Relaxed crystal structures

YbPdSb (Pnma), relaxed in r2SCAN:
{"group": "Pnma", "cell": {"a": 7.282, "b": 4.607, "c": 7.89}, "sites": [["Yb", "4c", 0.0035, 0.25, 0.2067], ["Pd", "4c", 0.3143, 0.25, 0.9217], ["Sb", "4c", 0.2075, 0.25, 0.5943]]}

MgZrIr2Sb2 (P-4m2), relaxed in r2SCAN:
{"group": "P-4m2", "cell": {"a": 4.449, "c": 6.332}, "sites": [["Mg", "1a", 0, 0, 0], ["Zr", "1c", 0.5, 0.5, 0.5], ["Ir", "2g", 0, 0.5, 0.2607], ["Sb", "1b", 0.5, 0.5, 0], ["Sb", "1d", 0, 0, 0.5]]}

MgZrIr2Sb2 (I-42d), relaxed in r2SCAN:
{"group": "I-42d", "cell": {"a": 6.296, "c": 12.599}, "sites": [["Mg", "4a", 0, 0, 0], ["Zr", "4b", 0, 0, 0.5], ["Ir", "8d", 0.2572, 0.25, 0.125], ["Sb", "8c", 0, 0, 0.2458]]}

MgZrIr2Sb2 (P-4m2), relaxed in r2SCAN:
{"group": "P-4m2", "cell": {"a": 4.454, "c": 12.52}, "sites": [["Mg", "2g", 0, 0.5, 0.1267], ["Zr", "2g", 0, 0.5, 0.6268], ["Ir", "1a", 0, 0, 0], ["Ir", "2f", 0.5, 0.5, 0.2506], ["Ir", "1d", 0, 0, 0.5], ["Sb", "2g", 0, 0.5, 0.8781], ["Sb", "2g", 0, 0.5, 0.3721]]}

Mg2NbIr3Sb3 (Imm2), relaxed in r2SCAN:
{"group": "Imm2", "cell": {"a": 4.389, "b": 13.315, "c": 6.206}, "sites": [["Nb", "2a", 0, 0, 0], ["Mg", "4d", 0, 0.3363, 0.0003], ["Ir", "2b", 0, 0.5, 0.272], ["Ir", "4d", 0, 0.1592, 0.2364], ["Sb", "2a", 0, 0, 0.5034], ["Sb", "4d", 0, 0.3258, 0.4922]]}

MgTiIr2Sb2 (P-4m2), relaxed in r2SCAN:
{"group": "P-4m2", "cell": {"a": 4.355, "c": 6.277}, "sites": [["Mg", "1a", 0, 0, 0], ["Ti", "1c", 0.5, 0.5, 0.5], ["Ir", "2g", 0, 0.5, 0.2698], ["Sb", "1b", 0.5, 0.5, 0], ["Sb", "1d", 0, 0, 0.5]]}

MgTiIr2Sb2 (I-42d), relaxed in r2SCAN:
{"group": "I-42d", "cell": {"a": 6.183, "c": 12.392}, "sites": [["Mg", "4a", 0, 0, 0], ["Ti", "4b", 0, 0, 0.5], ["Ir", "8d", 0.2684, 0.25, 0.125], ["Sb", "8c", 0, 0, 0.2447]]}

MgHfIr2Sb2 (P-4m2), relaxed in r2SCAN:
{"group": "P-4m2", "cell": {"a": 4.438, "c": 6.32}, "sites": [["Mg", "1a", 0, 0, 0], ["Hf", "1c", 0.5, 0.5, 0.5], ["Ir", "2g", 0, 0.5, 0.2629], ["Sb", "1b", 0.5, 0.5, 0], ["Sb", "1d", 0, 0, 0.5]]}
